Relaxed structures: R3m InGaZnO4(11-20) on I4mm Pb2ZrTiO6(110) [perovskite (100)]

2 cells of InGaZnO4(11-20) on 3 of Pb2ZrTiO6(110), with [1-100] along [1-11]; the film is strained by +5.0% and −3.2% in the plane and −1.0% along its normal. The learned potential PET-MAD placed the film on the substrate, for up to three pairs of terminations. DFT then relaxed up to 6 Å on each side of the interface, with the rest of the substrate held and the rest of the film rigid, and the same atoms of each slab alone.

The strained slab of R3m InGaZnO4(11-20) alone (22 Ga, 22 In, 88 O and 22 Zn atoms), relaxed in r2SCAN+rVV10:
154
Lattice="5.7721 0 0 -0.5305 17.3081 0 0 0 30.24" pbc="T T F"
O 3.486 8.448 6.848
O 0.335 17.102 6.849
O 1.004 3.455 6.867
O 3.625 12.108 6.868
O 4.617 1.391 6.976
O -0.17 6.403 6.994
O 1.465 10.045 6.976
O 2.452 15.057 6.995
Ga 0.695 1.65 7.107
In 1.499 7.707 7.1
Ga 3.315 10.303 7.108
In 4.12 16.362 7.1
Zn 5.277 4.556 7.236
Zn 2.126 13.21 7.237
Zn 2.062 4.277 8.446
Zn 4.683 12.932 8.446
O 3.985 3.745 8.459
O 2.43 6.274 8.487
In 4.373 7.359 8.512
O 0.834 12.399 8.459
O 5.051 14.928 8.487
In 1.222 16.013 8.512
O 1.882 1.721 8.627
Ga 3.769 1.753 8.575
Ga 0.618 10.407 8.575
O 4.502 10.376 8.626
O 0.472 8.442 8.798
O 3.092 17.096 8.798
Ga 0.928 1.714 10.234
O 4.796 1.833 10.204
O 1.087 3.738 10.159
Zn 4.929 4.266 10.226
O 5.236 6.218 10.205
In 1.455 7.248 10.229
O 3.384 8.399 10.206
Ga 3.549 10.369 10.234
O 1.644 10.487 10.204
O 3.708 12.392 10.159
Zn 1.778 12.92 10.226
O 2.084 14.872 10.205
In 4.076 15.902 10.229
O 0.233 17.053 10.206
O 1.913 1.731 11.842
Ga 3.829 1.716 11.842
O 3.933 3.696 11.841
Zn 2.032 4.279 11.841
O 2.365 6.238 11.842
In 4.335 7.32 11.843
O 0.533 8.407 11.843
Ga 0.677 10.37 11.842
O 4.534 10.385 11.842
O 0.782 12.35 11.841
Zn 4.652 12.933 11.841
O 4.986 14.892 11.842
In 1.183 15.974 11.843
O 3.154 17.061 11.843
Ga 0.943 1.716 13.481
O 4.799 1.731 13.481
O 1.047 3.696 13.48
Zn 4.918 4.279 13.48
O 5.251 6.238 13.481
In 1.449 7.32 13.481
O 3.419 8.407 13.481
O 1.648 10.385 13.481
Ga 3.564 10.37 13.481
O 3.668 12.35 13.48
Zn 1.767 12.933 13.48
O 2.1 14.892 13.481
In 4.069 15.974 13.481
O 0.268 17.061 13.481
O 1.913 1.731 15.12
Ga 3.829 1.716 15.12
O 3.933 3.696 15.119
Zn 2.032 4.279 15.119
O 2.365 6.238 15.12
In 4.335 7.32 15.12
O 0.533 8.407 15.12
Ga 0.677 10.37 15.12
O 4.534 10.385 15.12
O 0.782 12.35 15.119
Zn 4.652 12.933 15.119
O 4.986 14.892 15.12
In 1.183 15.974 15.12
O 3.154 17.061 15.12
Ga 0.943 1.716 16.759
O 4.799 1.731 16.759
O 1.047 3.696 16.758
Zn 4.918 4.279 16.758
O 5.251 6.238 16.759
In 1.449 7.32 16.759
O 3.419 8.407 16.759
O 1.648 10.385 16.759
Ga 3.564 10.37 16.759
O 3.668 12.35 16.758
Zn 1.767 12.933 16.758
O 2.1 14.892 16.759
In 4.069 15.974 16.759
O 0.268 17.061 16.759
O 1.913 1.731 18.398
Ga 3.829 1.716 18.398
O 3.933 3.696 18.397
Zn 2.032 4.279 18.397
O 2.365 6.238 18.398
In 4.335 7.32 18.398
O 0.533 8.407 18.398
Ga 0.677 10.37 18.398
O 4.534 10.385 18.398
O 0.782 12.35 18.397
Zn 4.652 12.933 18.397
O 4.986 14.892 18.398
In 1.183 15.974 18.398
O 3.154 17.061 18.398
Ga 0.929 1.713 20.007
O 4.797 1.837 20.036
Zn 4.931 4.257 20.012
O 5.233 6.213 20.032
In 1.455 7.248 20.011
O 3.385 8.398 20.033
Ga 3.55 10.367 20.007
O 1.646 10.491 20.036
Zn 1.78 12.911 20.012
O 2.082 14.867 20.032
In 4.076 15.902 20.011
O 0.234 17.052 20.033
O 1.09 3.742 20.08
O 3.711 12.396 20.08
O 0.466 8.443 21.437
O 3.087 17.097 21.437
O 1.882 1.721 21.614
O 4.503 10.375 21.614
Ga 3.771 1.753 21.668
O 2.432 6.271 21.744
In 4.375 7.359 21.731
Ga 0.62 10.407 21.668
O 5.053 14.925 21.744
In 1.224 16.013 21.731
O 3.992 3.744 21.785
Zn 2.066 4.267 21.795
O 0.841 12.398 21.785
Zn 4.687 12.921 21.795
Zn 5.283 4.553 23.009
Zn 2.131 13.207 23.009
Ga 0.696 1.649 23.133
In 1.502 7.709 23.142
Ga 3.316 10.303 23.133
In 4.123 16.363 23.142
O -0.167 6.404 23.241
O 2.454 15.058 23.241
O 4.612 1.383 23.271
O 1.461 10.037 23.271
O 1.012 3.453 23.376
O 3.484 8.443 23.396
O 3.633 12.107 23.376
O 0.332 17.097 23.396

The interface (22 Ga, 22 In, 178 O, 30 Pb, 15 Ti, 22 Zn and 15 Zr atoms), relaxed in r2SCAN+rVV10:
304
Lattice="5.7721 0 0 -0.5305 17.3081 0 0 0 50.4" pbc="T T F"
O 0.216 2.483 6.96
O 3.178 2.519 7.047
Zr 1.514 4.131 7.043
O 0.097 5.491 7.025
O 3.113 5.479 6.968
O 0.039 8.253 6.96
O 3.001 8.288 7.047
Zr 1.337 9.9 7.043
O 2.937 11.248 6.968
O -0.08 11.26 7.025
O -0.137 14.022 6.96
O 2.824 14.058 7.047
Zr 1.161 15.67 7.043
O -0.257 17.029 7.025
O 2.76 17.018 6.968
Ti 4.5 1.241 7.144
Ti 4.323 7.01 7.144
Ti 4.146 12.78 7.144
Pb 1.519 1.359 8.836
Pb 4.305 4.229 8.812
Pb 1.342 7.129 8.836
Pb 4.128 9.998 8.812
Pb 1.165 12.898 8.836
Pb 3.951 15.767 8.812
O 4.66 1.079 8.939
O 4.483 6.848 8.939
O 4.306 12.617 8.939
O 1.671 3.965 8.991
O 1.494 9.734 8.991
O 1.317 15.503 8.991
Zr 4.483 1.246 11.02
O 0.354 2.541 11.009
O 3.076 2.591 10.971
Ti 1.515 4.126 11.011
O 3.079 5.32 11.005
O 0.221 5.396 10.995
Zr 4.306 7.015 11.02
O 0.177 8.31 11.009
O 2.899 8.36 10.971
Ti 1.338 9.896 11.011
O 2.903 11.089 11.005
O 0.044 11.165 10.995
Zr 4.13 12.784 11.02
O 0 14.079 11.009
O 2.722 14.129 10.971
Ti 1.162 15.665 11.011
O -0.133 16.935 10.995
O 2.726 16.858 11.005
O 1.716 3.933 12.936
O 1.539 9.703 12.936
O 1.363 15.472 12.936
Pb 1.448 1.395 12.995
Pb 4.246 4.279 12.995
Pb 1.271 7.164 12.995
Pb 4.069 10.049 12.995
Pb 1.094 12.933 12.995
Pb 3.892 15.818 12.995
O 4.691 1.049 13.054
O 4.514 6.818 13.054
O 4.337 12.588 13.054
Ti 4.495 1.239 15.004
O 0.276 2.449 15.004
O 3.178 2.515 15.004
Zr 1.508 4.136 15.004
O 3.156 5.418 15.004
O 0.105 5.496 15.004
Ti 4.318 7.008 15.004
O 0.1 8.218 15.004
O 3.002 8.285 15.004
Zr 1.331 9.905 15.004
O 2.979 11.188 15.004
O -0.072 11.265 15.004
Ti 4.141 12.778 15.004
O -0.077 13.988 15.004
O 2.825 14.054 15.004
Zr 1.154 15.675 15.004
O -0.248 17.035 15.004
O 2.802 16.957 15.004
O 4.691 1.049 16.955
Pb 1.448 1.395 17.014
Pb 4.246 4.279 17.014
O 4.514 6.818 16.955
Pb 1.271 7.164 17.014
Pb 4.069 10.049 17.014
O 4.337 12.588 16.955
Pb 1.094 12.933 17.014
Pb 3.892 15.818 17.014
O 1.716 3.933 17.073
O 1.539 9.703 17.073
O 1.363 15.472 17.073
Zr 4.482 1.251 19.023
O 0.358 2.533 19.023
O 3.08 2.611 19.023
Ti 1.52 4.124 19.023
O 3.074 5.334 19.023
O 0.204 5.4 19.023
Zr 4.305 7.02 19.023
O 0.182 8.303 19.023
O 2.903 8.38 19.023
Ti 1.343 9.893 19.023
O 2.897 11.103 19.023
O 0.027 11.169 19.023
Zr 4.128 12.79 19.023
O 0.005 14.072 19.023
O 2.726 14.15 19.023
Ti 1.167 15.662 19.023
O -0.15 16.939 19.023
O 2.72 16.872 19.023
Pb 1.507 1.41 20.954
O 1.698 3.918 20.975
Pb 1.249 7.168 21.029
O 1.543 9.691 20.96
Pb 4.119 10.06 20.959
Pb 1.091 12.944 21.042
O 1.353 15.48 20.977
Pb 3.869 15.804 21.031
O 4.726 1.03 21.084
Pb 4.264 4.327 21.057
O 4.51 6.819 21.094
O 4.333 12.571 21.084
Ti 4.577 1.252 22.999
O 0.287 2.425 23.002
O 3.223 2.498 22.962
Zr 1.499 4.134 23.037
O 0.073 5.471 23.027
O 3.095 5.477 23.001
O 0.083 8.242 22.976
Zr 1.414 9.906 23.021
O 3.004 11.176 22.972
O -0.024 11.251 22.982
Ti 4.126 12.789 23.034
O -0.146 14.027 22.979
O 2.794 14.023 22.997
O 2.77 16.982 22.955
Ti 4.301 6.991 23.09
O 2.985 8.278 23.071
Zr 1.154 15.642 23.073
O -0.285 17.003 23.118
Pb 4.418 9.919 24.717
Pb 1.879 1.213 24.754
Pb 3.935 15.871 24.948
Pb 1.228 7.16 24.96
O 4.383 12.447 24.996
O 4.448 0.994 25.117
O 1.832 3.73 25.075
Pb 4.222 4.301 25.118
O 4.548 6.981 25.066
Pb 1.03 12.926 25.101
O 1.325 9.642 25.159
O 1.443 15.627 25.163
Ga 5.139 1.15 26.943
O 5.156 3.094 26.99
Zn 3.779 7.088 26.974
Ga 1.984 9.786 26.974
O 3.886 9.91 27.041
O 2.008 11.741 26.985
O 0.069 13.811 27.048
Zn 0.653 15.721 27.009
O 1.279 1.304 27.058
In 1.401 3.881 27.108
O 3.24 5.171 27.054
O 1.962 7.844 27.091
In 3.999 12.585 27.066
O 4.619 16.52 27.088
Ga 2.234 1.062 28.633
O 4.131 1.097 28.605
In 4.293 4.158 28.641
O 0.5 5.204 28.559
Zn 0.905 7.16 28.612
O 4.763 7.737 28.555
Ga 4.843 9.718 28.619
O 0.969 9.764 28.617
In 1.129 12.792 28.633
O 3.105 13.871 28.552
Zn 3.537 15.829 28.6
O 1.619 16.398 28.575
O 4.979 11.702 28.714
O 2.392 3.046 28.755
Ga 5.094 1.101 30.238
Zn 3.754 7.214 30.238
Ga 1.942 9.754 30.243
Zn 0.602 15.861 30.245
O 1.235 1.038 30.256
O 5.255 3.07 30.261
In 1.428 4.18 30.28
O 3.399 5.259 30.275
O 1.839 7.769 30.255
O 3.857 9.688 30.252
O 2.1 11.724 30.259
In 4.043 12.833 30.268
O 0.243 13.903 30.266
O 4.462 16.422 30.255
Ga 2.207 1.105 31.887
O 4.123 1.089 31.887
O 2.352 3.068 31.888
In 4.322 4.155 31.888
O 0.52 5.236 31.888
Zn 0.853 7.195 31.886
O 4.724 7.778 31.887
O 0.972 9.743 31.887
Ga 4.828 9.759 31.887
O 4.973 11.722 31.888
In 1.171 12.809 31.888
O 3.141 13.89 31.888
Zn 3.474 15.849 31.886
O 1.572 16.432 31.887
O 1.237 1.089 33.526
Ga 5.093 1.105 33.526
O 5.238 3.068 33.527
In 1.436 4.155 33.527
O 3.406 5.236 33.527
Zn 3.739 7.195 33.525
O 1.838 7.778 33.526
O 3.858 9.743 33.526
Ga 1.942 9.759 33.526
O 2.087 11.722 33.527
In 4.057 12.809 33.527
O 0.255 13.89 33.527
Zn 0.588 15.849 33.525
O 4.458 16.432 33.526
Ga 2.207 1.105 35.165
O 4.123 1.089 35.165
O 2.352 3.068 35.166
In 4.322 4.155 35.166
O 0.52 5.236 35.166
Zn 0.853 7.195 35.164
O 4.724 7.778 35.164
O 0.972 9.743 35.165
Ga 4.828 9.759 35.165
O 4.973 11.722 35.166
In 1.171 12.809 35.166
O 3.141 13.89 35.166
Zn 3.474 15.849 35.164
O 1.572 16.432 35.164
O 1.237 1.089 36.804
Ga 5.093 1.105 36.804
O 5.238 3.068 36.804
In 1.436 4.155 36.804
O 3.406 5.236 36.804
Zn 3.739 7.195 36.803
O 1.838 7.778 36.803
O 3.858 9.743 36.804
Ga 1.942 9.759 36.804
O 2.087 11.722 36.804
In 4.057 12.809 36.804
O 0.255 13.89 36.804
Zn 0.588 15.849 36.803
O 4.458 16.432 36.803
Ga 2.207 1.105 38.443
O 4.123 1.089 38.443
O 2.352 3.068 38.443
In 4.322 4.155 38.443
O 0.52 5.236 38.443
Zn 0.853 7.195 38.442
O 4.724 7.778 38.442
O 0.972 9.743 38.443
Ga 4.828 9.759 38.443
O 4.973 11.722 38.443
In 1.171 12.809 38.443
O 3.141 13.89 38.443
Zn 3.474 15.849 38.442
O 1.572 16.432 38.442
O 1.239 0.983 40.081
Ga 5.107 1.107 40.052
O 5.272 3.076 40.078
In 1.429 4.226 40.056
O 3.424 5.261 40.077
Zn 3.726 7.217 40.057
O 1.795 7.732 40.125
O 3.86 9.637 40.081
Ga 1.956 9.761 40.052
O 2.121 11.73 40.078
In 4.05 12.88 40.056
O 0.273 13.915 40.077
Zn 0.575 15.871 40.057
O 4.416 16.387 40.125
O 2.419 3.031 41.482
O 5.04 11.685 41.482
Ga 2.265 1.067 41.714
O 4.154 1.099 41.659
Ga 4.886 9.722 41.714
O 1.003 9.753 41.659
In 4.282 4.115 41.776
O 0.453 5.203 41.789
Zn 0.819 7.207 41.84
O 4.665 7.73 41.83
In 1.13 12.769 41.776
O 3.074 13.857 41.789
Zn 3.439 15.861 41.84
O 1.514 16.384 41.83
Zn 3.374 6.921 43.054
Zn 0.223 15.575 43.054
Ga 5.34 1.172 43.179
In 1.383 3.766 43.187
Ga 2.189 9.826 43.179
In 4.004 12.42 43.187
O 1.424 1.437 43.316
O 3.052 5.071 43.286
O 4.045 10.091 43.316
O -0.099 13.725 43.286
O 5.173 3.031 43.442
O 1.873 8.021 43.421
O 2.022 11.685 43.442
O 4.494 16.675 43.421
